Relaxed surfaces of AgTe2 (P-3m1)

Miller indices refer to the conventional cell with roughly a = 4.3 Å, c = 5.1 Å. A slab's termination, or an adsorbate's site, needn't be the most stable one. Unless it was free, the lattice is the bulk crystal's, which may come from another functional.

A (01-11) slab (5 Ag and 10 Te atoms), relaxed in r2SCAN+rVV10 with the first 3 atoms held:
15
Lattice="4.1937 0 0 -2.0969 6.3136 0 0 0 26.536" pbc="T T F"
Te 2.097 2.254 13.142
Ag 0 4.178 13.268
Te 2.097 6.103 13.394
Te 2.097 1.329 7.18
Te 0 4.13 7.447
Ag 2.097 5.922 7.422
Ag 2.097 1.722 10.058
Te 0 3.595 10.172
Te 2.097 6.255 10.558
Te 2.097 2.102 15.978
Te 0 4.762 16.364
Ag 0 0.322 16.478
Ag 2.097 2.435 19.114
Te 0 4.227 19.089
Te 0 0.714 19.357

A (11-21) slab (8 Ag and 16 Te atoms), relaxed in r2SCAN+rVV10:
24
Lattice="6.6527 0 0 2.6872 6.0858 0 0 0 29.1297" pbc="T T F"
Te 2.482 0.347 7.179
Te 3.458 4.347 7.751
Ag 7.629 5.399 7.777
Te 6.648 2.93 9.146
Ag 2.477 1.838 9.607
Te 4.986 0.874 10.206
Te 4.065 5.48 11.153
Ag 6.585 4.429 11.558
Te 2.423 3.309 12.051
Te 5.541 2.065 13.136
Ag 1.329 0.864 13.558
Te 6.509 5.865 13.998
Te 2.918 4.612 15.132
Ag 5.411 3.528 15.571
Te 1.199 2.326 15.994
Te 4.317 1.082 17.079
Ag 2.842 6.048 17.571
Te 5.362 4.997 17.976
Te 1.753 3.518 18.924
Ag 4.263 2.554 19.523
Te 6.744 1.461 19.983
Te 3.282 0.044 21.378
Ag 8.451 5.078 21.352
Te 4.258 4.044 21.951

A (12-31) slab (20 Ag and 40 Te atoms), relaxed in r2SCAN+rVV10 with the first 18 atoms held:
60
Lattice="6.6527 0 0 -0.087 17.8248 0 0 0 27.7794" pbc="T T F"
Te 0.113 8.797 12.507
Te 0.069 17.709 12.507
Te 6.453 3.108 12.62
Ag 6.609 5.952 12.563
Te 6.41 12.02 12.62
Ag 6.566 14.865 12.563
Te 2.8 2.857 13.833
Te 2.756 11.77 13.833
Ag 2.644 0.013 13.89
Te 2.444 6.081 13.946
Ag 2.6 8.925 13.89
Te 2.401 14.993 13.946
Ag 5.287 2.986 15.216
Te 5.443 5.83 15.16
Ag 5.244 11.898 15.216
Te 5.4 14.743 15.16
Te 5.131 0.142 15.273
Te 5.088 9.054 15.273
Te 2.433 9.289 7.293
Te 2.538 14.664 7.377
Ag 2.548 11.964 7.523
Te 5.117 0.005 8.542
Te 5.273 3.611 8.48
Te 5.285 12.447 8.464
Te 4.94 8.872 8.56
Ag 5.061 15.118 8.622
Ag 5.201 6.235 8.814
Te 1.153 3.004 9.502
Ag 0.991 0.273 9.699
Te 1.051 15.318 9.662
Ag 1.165 8.992 9.878
Te 1.208 6.249 10.047
Te 0.982 11.755 9.978
Te 3.554 0.451 10.793
Ag 3.981 3.114 11.041
Ag 3.881 12.075 11.006
Te 3.77 9.36 11.139
Te 3.881 5.803 11.425
Te 3.905 14.759 11.459
Te 1.252 12.004 16.32
Te 1.363 3.135 16.354
Te 1.386 17.402 16.64
Ag 1.263 5.824 16.739
Ag 1.276 14.688 16.773
Te 1.69 8.487 16.986
Te 4.035 2.689 17.732
Te 4.175 15.008 17.801
Ag 3.991 17.771 17.902
Ag 4.253 8.666 18.08
Te 4.106 11.445 18.117
Te 4.091 5.934 18.277
Ag 0.043 2.703 18.966
Te 0.304 0.066 19.22
Te 0.127 8.934 19.237
Ag 0.096 11.645 19.157
Te 6.623 5.327 19.299
Te 6.524 14.316 19.316
Ag 2.609 14.799 20.257
Te 2.619 12.099 20.403
Te 2.724 17.474 20.487

A (10-10) slab (4 Ag and 8 Te atoms), relaxed in r2SCAN+rVV10 with the first 4 atoms held:
12
Lattice="4.1937 0 0 0 5.1643 0 0 0 27.7169" pbc="T T F"
Ag 0 0 12.043
Te 2.097 1.502 13.253
Te 0 3.663 14.464
Ag 2.097 0 15.674
Te 0 3.224 7.252
Ag 2.097 4.781 8.305
Te 0 1.286 9.204
Te 2.097 3.573 11.052
Te 0 1.592 16.665
Te 2.097 3.878 18.513
Ag 0 0.383 19.412
Te 2.097 1.941 20.465
